Relaxed crystal structures

GaAlSb2 (I-42d), relaxed in r2SCAN:
{"group": "I-42d", "cell": {"a": 6.164, "c": 12.276}, "sites": [["Ga", "4a", 0, 0, 0], ["Al", "4b", 0, 0, 0.5], ["Sb", "8d", 0.2479, 0.25, 0.125]]}
